Relaxed crystal structures

Ru2VO7 (P42/mmc), relaxed in r2SCAN+rVV10:
{"group": "P4_2/mmc", "cell": {"a": 6.188, "c": 6.156}, "sites": [["Ru", "4j", 0.2502, 0, 0], ["V", "2c", 0, 0.5, 0], ["O", "2e", 0, 0, 0.25], ["O", "4i", 0, 0.5, 0.3087], ["O", "8q", 0.2067, 0.2896, 0]]}

Ru2VO7 (P-1), relaxed in r2SCAN+rVV10:
{"group": "P-1", "cell": {"a": 8.811, "b": 4.623, "c": 5.276, "alpha": 90.1, "beta": 87.05, "gamma": 105.18}, "sites": [["V", "2i", 0.1865, 0.3438, 0.1898], ["Ru", "2i", 0.2052, 0.8549, 0.6959], ["Ru", "1h", 0.5, 0.5, 0.5], ["Ru", "1d", 0.5, 0, 0], ["O", "2i", 0.0028, 0.0991, 0.2532], ["O", "2i", 0.1492, 0.6238, 0.4164], ["O", "2i", 0.1478, 0.513, 0.9252], ["O", "2i", 0.2903, 0.2151, 0.4982], ["O", "2i", 0.2884, 0.0856, 1.009], ["O", "2i", 0.4174, 0.6362, 0.1962], ["O", "2i", 0.4172, 0.7889, 0.6923]]}

Ru2VO7 (Pnma), relaxed in r2SCAN+rVV10:
{"group": "Pnma", "cell": {"a": 5.412, "b": 17.614, "c": 4.734}, "sites": [["Ru", "8d", 0.8493, 0.0685, 0.0205], ["V", "4c", 0.9509, 0.25, 0.0455], ["O", "8d", 0.0619, 0.1021, 0.3063], ["O", "8d", 0.1603, 0.0325, 0.8111], ["O", "8d", 0.8847, 0.1731, 0.8515], ["O", "4c", 0.2648, 0.25, 0.1583]]}

Ru2VO7 (P2/c), relaxed in r2SCAN+rVV10:
{"group": "P2/c", "cell": {"a": 16.806, "b": 4.619, "c": 5.313, "beta": 87.44}, "sites": [["V", "4g", 0.0961, 0.2419, 0.1536], ["Ru", "4g", 0.2473, 0.2528, 0.4941], ["Ru", "4g", 0.401, 0.245, 0.8049], ["O", "2e", 0, 0.1072, 0.25], ["O", "2f", 0.5, 0.5722, 0.25], ["O", "4g", 0.0751, 0.5546, 0.4138], ["O", "4g", 0.1415, 0.0593, 0.4987], ["O", "4g", 0.2039, 0.4218, 0.1896], ["O", "4g", 0.2891, 0.0765, 0.8012], ["O", "4g", 0.3539, 0.4305, 0.4984], ["O", "4g", 0.4295, 0.9373, 0.5929]]}

Ru2VO7 (Cc), relaxed in r2SCAN+rVV10:
{"group": "Cc", "cell": {"a": 16.959, "b": 4.596, "c": 5.317, "beta": 86.89}, "sites": [["V", "4a", 0.0961, 0.2389, 0.1536], ["Ru", "4a", 0.2484, 0.2549, 0.4811], ["Ru", "4a", 0.4005, 0.2431, 0.7835], ["O", "4a", 0.0033, 0.0902, 0.2307], ["O", "4a", 0.0753, 0.5406, 0.4201], ["O", "4a", 0.1446, 0.0548, 0.4854], ["O", "4a", 0.2059, 0.4264, 0.182], ["O", "4a", 0.2911, 0.0757, 0.7862], ["O", "4a", 0.3544, 0.4335, 0.4783], ["O", "4a", 0.4291, 0.9396, 0.567]]}

Ru2VO7 (P2/c), relaxed in r2SCAN+rVV10:
{"group": "P2/c", "cell": {"a": 33.677, "b": 4.605, "c": 5.331, "beta": 86.98}, "sites": [["V", "4g", 0.048, 0.2384, 0.149], ["V", "4g", 0.1229, 0.2635, 0.522], ["Ru", "4g", 0.2213, 0.7556, 0.8815], ["Ru", "4g", 0.2981, 0.7487, 0.1877], ["Ru", "4g", 0.3739, 0.751, 0.497], ["Ru", "4g", 0.4507, 0.7452, 0.8048], ["O", "2e", 0, 0.1078, 0.25], ["O", "2f", 0.5, 0.069, 0.25], ["O", "4g", 0.0369, 0.5601, 0.4116], ["O", "4g", 0.0701, 0.066, 0.4976], ["O", "4g", 0.1008, 0.4346, 0.1784], ["O", "4g", 0.135, 0.9485, 0.2537], ["O", "4g", 0.1706, 0.4095, 0.4337], ["O", "4g", 0.2076, 0.0596, 0.0974], ["O", "4g", 0.2448, 0.5667, 0.184], ["O", "4g", 0.2772, 0.925, 0.8841], ["O", "4g", 0.3203, 0.5695, 0.4895], ["O", "4g", 0.3516, 0.9305, 0.1947], ["O", "4g", 0.3947, 0.5743, 0.7999], ["O", "4g", 0.427, 0.9327, 0.5033], ["O", "4g", 0.465, 0.4401, 0.5901]]}

Ru2VO7 (P21/c), relaxed in r2SCAN+rVV10:
{"group": "P2_1/c", "cell": {"a": 17.659, "b": 4.536, "c": 5.379, "beta": 87.88}, "sites": [["Ru", "4e", 0.0724, 0.0004, 0.1575], ["Ru", "4e", 0.2211, 0.0026, 0.4569], ["V", "4e", 0.3769, -0.0039, 0.7163], ["O", "4e", 0.0284, 0.191, 0.8611], ["O", "4e", 0.1158, 0.8142, 0.449], ["O", "4e", 0.1728, 0.1932, 0.1754], ["O", "4e", 0.2533, 0.8019, 0.7366], ["O", "4e", 0.3132, 0.2055, 0.4496], ["O", "4e", 0.3896, 0.715, 0.4905], ["O", "4e", 0.4497, 0.1904, 0.6897]]}

Ru2VO7 (P21/c), relaxed in r2SCAN+rVV10:
{"group": "P2_1/c", "cell": {"a": 16.981, "b": 4.609, "c": 5.297, "beta": 86.85}, "sites": [["Ru", "4e", 0.0757, 0.9969, 0.1537], ["V", "4e", 0.228, 0.0101, 0.4792], ["Ru", "4e", 0.4237, 0.5076, 0.8518], ["O", "4e", 0.0301, 0.1823, 0.8532], ["O", "4e", 0.1172, 0.8197, 0.4497], ["O", "4e", 0.1788, 0.1987, 0.1511], ["O", "4e", 0.2482, 0.712, 0.213], ["O", "4e", 0.3205, 0.1551, 0.4044], ["O", "4e", 0.3956, 0.818, 0.0605], ["O", "4e", 0.466, 0.3311, 0.1658]]}

Ru2VO7 (P21/c), relaxed in r2SCAN+rVV10:
{"group": "P2_1/c", "cell": {"a": 33.578, "b": 4.624, "c": 5.309, "beta": 92.73}, "sites": [["Ru", "4e", 0.0377, 0.0003, 0.3428], ["Ru", "4e", 0.1134, -0.0008, 0.028], ["Ru", "4e", 0.1905, 0.0047, 0.7176], ["Ru", "4e", 0.2897, 0.0037, 0.8242], ["V", "4e", 0.3663, 0.0085, 0.4881], ["V", "4e", 0.4627, 0.0118, 0.6898], ["O", "4e", 0.0156, 0.6858, 0.1429], ["O", "4e", 0.06, 0.1832, 0.0404], ["O", "4e", 0.0912, 0.6829, 0.8295], ["O", "4e", 0.1345, 0.1757, 0.7229], ["O", "4e", 0.1669, 0.6818, 0.5207], ["O", "4e", 0.2047, 0.1883, 0.4302], ["O", "4e", 0.24, 0.6757, 0.2725], ["O", "4e", 0.2755, 0.1827, 0.1185], ["O", "4e", 0.3122, 0.6671, 0.0174], ["O", "4e", 0.345, 0.1809, 0.8412], ["O", "4e", 0.3768, 0.6888, 0.746], ["O", "4e", 0.4145, 0.1383, 0.5882], ["O", "4e", 0.4516, 0.6865, 0.4302], ["O", "4e", 0.4843, 0.18, 0.3379]]}
